Relaxed structures: P-3m1 CaMg2Sb2(0001) on Fm-3m BaO(100)

5 cells of CaMg2Sb2(0001) on 6 of BaO(100), with [1-100] along [011]; the film is strained by +0.6% and −3.2% in the plane and +0.9% along its normal. The learned potential PET-MAD placed the film on the substrate, for up to three pairs of terminations. DFT then relaxed up to 6 Å on each side of the interface, with the rest of the substrate held and the rest of the film rigid, and the same atoms of each slab alone.

The interface (42 Ba, 15 Ca, 30 Mg, 42 O and 30 Sb atoms), relaxed in r2SCAN+rVV10:
159
Lattice="-7.8013 0 0 -3.9007 -11.702 0 0 0 53.76" pbc="T T F"
Ba -7.802 -7.803 7.084
Ba -3.901 -7.803 7.084
Ba -7.802 -3.902 7.084
Ba -3.901 -3.902 7.084
Ba -3.901 -0.001 7.084
Ba 0 -0.001 7.084
O -9.757 -9.76 7.222
O -5.856 -9.76 7.222
O -5.856 -5.859 7.222
O -1.955 -5.859 7.222
O -5.856 -1.959 7.222
O -1.955 -1.959 7.222
O -7.809 -11.698 9.755
O -3.908 -11.698 9.755
Ba -9.749 -9.748 9.814
Ba -5.848 -9.748 9.814
O -7.809 -7.797 9.755
O -3.908 -7.797 9.755
Ba -9.749 -5.847 9.814
Ba -5.848 -5.847 9.814
O -7.809 -3.897 9.755
O -3.908 -3.897 9.755
Ba -5.848 -1.947 9.814
Ba -1.947 -1.947 9.814
O -9.752 -9.752 12.594
O -5.851 -9.752 12.594
Ba -7.801 -7.801 12.594
Ba -3.901 -7.801 12.594
O -5.851 -5.851 12.594
O -1.95 -5.851 12.594
Ba -7.801 -3.901 12.594
Ba -3.901 -3.901 12.594
O -5.851 -1.95 12.594
O -1.95 -1.95 12.594
Ba -3.901 0 12.594
Ba 0 0 12.594
Ba -9.752 -9.752 15.352
Ba -5.851 -9.752 15.352
O -7.801 -7.801 15.352
O -3.901 -7.801 15.352
Ba -5.851 -5.851 15.352
Ba -1.95 -5.851 15.352
O -7.801 -3.901 15.352
O -3.901 -3.901 15.352
Ba -5.851 -1.95 15.352
Ba -1.95 -1.95 15.352
O -3.901 0 15.352
O 0 0 15.352
O -9.752 -9.752 18.11
O -5.851 -9.752 18.11
Ba -7.801 -7.801 18.11
Ba -3.901 -7.801 18.11
O -5.851 -5.851 18.11
O -1.95 -5.851 18.11
Ba -7.801 -3.901 18.11
Ba -3.901 -3.901 18.11
O -5.851 -1.95 18.11
O -1.95 -1.95 18.11
Ba -3.901 0 18.11
Ba 0 0 18.11
Ba -5.795 -9.8 20.811
Ba -1.895 -1.903 20.811
Ba -9.742 -9.783 20.901
O -7.86 -7.753 20.878
O -3.845 -7.769 20.924
Ba -5.841 -5.879 20.905
Ba -9.742 -5.824 20.904
O -7.746 -3.932 20.923
O -3.959 -3.95 20.878
Ba -5.842 -1.92 20.901
O -7.701 0 20.861
O -3.977 0 20.865
O -5.86 -9.801 23.261
O -1.96 -1.904 23.261
Ba -7.724 -7.973 23.578
Ba -7.764 -3.855 23.649
Ba -3.826 -3.732 23.579
Ba -3.86 -7.846 23.65
Ba -3.782 -0.001 23.702
O -9.728 -9.738 23.918
O -5.903 -6.147 23.853
O -2.003 -5.556 23.854
O -5.827 -1.966 23.918
Ba -0.091 0 23.9
Mg -5.943 -6.418 25.846
Mg -2.042 -5.284 25.848
Mg -9.712 -9.555 25.943
Mg -5.812 -2.15 25.943
Sb -4.56 -9.225 26.875
Sb -8.461 -2.48 26.876
Sb -8.373 -7.198 27.024
Sb -4.473 -4.506 27.024
Mg -1.847 -0.002 27.083
Sb -4.541 -0.002 27.164
Ca -3.231 -7.024 28.85
Ca -7.132 -4.682 28.851
Ca -7.107 -9.268 28.956
Ca -3.206 -2.438 28.957
Ca -6.994 -0.002 29.008
Sb -1.89 -0.002 30.721
Sb -9.7 -9.351 30.802
Sb -5.792 -7.009 30.789
Sb -1.891 -4.697 30.789
Sb -5.799 -2.355 30.802
Mg -4.531 -9.364 31.729
Mg -8.432 -7.023 31.729
Mg -4.531 -4.683 31.729
Mg -8.432 -2.342 31.729
Mg -4.531 -0.002 31.729
Mg -9.673 -9.365 33.695
Mg -5.772 -7.024 33.695
Mg -1.872 -4.684 33.695
Mg -5.772 -2.344 33.695
Mg -1.872 -0.003 33.695
Sb -4.508 -9.365 34.642
Sb -8.408 -7.024 34.642
Sb -4.508 -4.684 34.642
Sb -8.408 -2.344 34.642
Sb -4.507 -0.003 34.642
Ca -7.102 -9.365 36.515
Ca -3.202 -7.024 36.515
Ca -7.102 -4.684 36.515
Ca -3.202 -2.344 36.515
Ca -7.102 -0.003 36.515
Sb -9.697 -9.364 38.387
Sb -5.796 -7.023 38.387
Sb -1.896 -4.683 38.387
Sb -5.796 -2.342 38.387
Sb -1.896 -0.002 38.387
Mg -4.531 -9.364 39.334
Mg -8.432 -7.023 39.334
Mg -4.531 -4.683 39.334
Mg -8.432 -2.342 39.334
Mg -4.531 -0.002 39.334
Mg -9.673 -9.365 41.3
Mg -5.772 -7.024 41.3
Mg -1.872 -4.684 41.3
Mg -5.772 -2.344 41.3
Mg -1.872 -0.003 41.3
Sb -4.508 -9.365 42.248
Sb -8.408 -7.024 42.248
Sb -4.508 -4.684 42.248
Sb -8.408 -2.344 42.248
Sb -4.507 -0.003 42.248
Ca -7.113 -9.366 44.094
Ca -3.212 -7.025 44.094
Ca -7.113 -4.685 44.094
Ca -3.212 -2.345 44.094
Ca -7.113 -0.004 44.094
Sb -9.704 -9.366 46.062
Sb -5.803 -7.026 46.062
Sb -1.903 -4.685 46.062
Sb -5.803 -2.345 46.062
Sb -1.903 -0.004 46.062
Mg -4.543 -9.364 46.7
Mg -8.443 -7.023 46.7
Mg -4.543 -4.683 46.7
Mg -8.443 -2.343 46.7
Mg -4.543 -0.002 46.7

The strained slab of P-3m1 CaMg2Sb2(0001) alone (15 Ca, 30 Mg and 30 Sb atoms), relaxed in r2SCAN+rVV10:
75
Lattice="-7.8013 0 0 -3.9007 -11.702 0 0 0 33.6" pbc="T T F"
Mg -9.622 -9.362 6.615
Mg -5.721 -7.022 6.616
Mg -1.821 -4.683 6.615
Mg -5.722 -2.341 6.615
Mg -1.821 -0.001 6.614
Sb -4.456 -9.364 7.258
Sb -8.358 -7.025 7.26
Sb -4.457 -4.682 7.259
Sb -8.357 -2.342 7.258
Sb -4.456 -0.002 7.257
Ca -7.038 -9.366 9.223
Ca -3.138 -7.027 9.224
Ca -7.038 -4.686 9.224
Ca -3.137 -2.346 9.223
Ca -7.037 -0.005 9.223
Sb -9.647 -9.367 11.072
Sb -5.746 -7.026 11.073
Sb -1.846 -4.686 11.072
Sb -5.746 -2.346 11.072
Sb -1.845 -0.005 11.072
Mg -4.483 -9.367 12.015
Mg -8.384 -7.027 12.015
Mg -4.483 -4.686 12.015
Mg -8.384 -2.346 12.015
Mg -4.483 -0.006 12.015
Mg -9.625 -9.368 13.981
Mg -5.724 -7.028 13.981
Mg -1.823 -4.688 13.981
Mg -5.724 -2.347 13.981
Mg -1.823 -0.007 13.981
Sb -4.459 -9.368 14.929
Sb -8.36 -7.028 14.929
Sb -4.459 -4.688 14.929
Sb -8.36 -2.347 14.929
Sb -4.459 -0.007 14.929
Ca -7.054 -9.368 16.801
Ca -3.153 -7.028 16.801
Ca -7.054 -4.688 16.801
Ca -3.153 -2.347 16.801
Ca -7.054 -0.007 16.801
Sb -9.649 -9.367 18.673
Sb -5.748 -7.027 18.673
Sb -1.847 -4.686 18.673
Sb -5.748 -2.346 18.673
Sb -1.847 -0.006 18.673
Mg -4.483 -9.367 19.62
Mg -8.384 -7.027 19.62
Mg -4.483 -4.686 19.62
Mg -8.384 -2.346 19.62
Mg -4.483 -0.006 19.62
Mg -9.625 -9.368 21.586
Mg -5.724 -7.028 21.586
Mg -1.823 -4.688 21.586
Mg -5.724 -2.347 21.586
Mg -1.823 -0.007 21.586
Sb -4.459 -9.368 22.534
Sb -8.36 -7.028 22.534
Sb -4.459 -4.688 22.534
Sb -8.36 -2.347 22.534
Sb -4.459 -0.007 22.534
Ca -7.065 -9.369 24.381
Ca -3.164 -7.029 24.381
Ca -7.065 -4.689 24.381
Ca -3.164 -2.348 24.381
Ca -7.065 -0.008 24.381
Sb -9.656 -9.37 26.348
Sb -5.755 -7.029 26.348
Sb -1.855 -4.689 26.348
Sb -5.755 -2.348 26.348
Sb -1.854 -0.008 26.348
Mg -4.494 -9.367 26.986
Mg -8.395 -7.027 26.986
Mg -4.494 -4.687 26.986
Mg -8.395 -2.346 26.986
Mg -4.494 -0.006 26.986
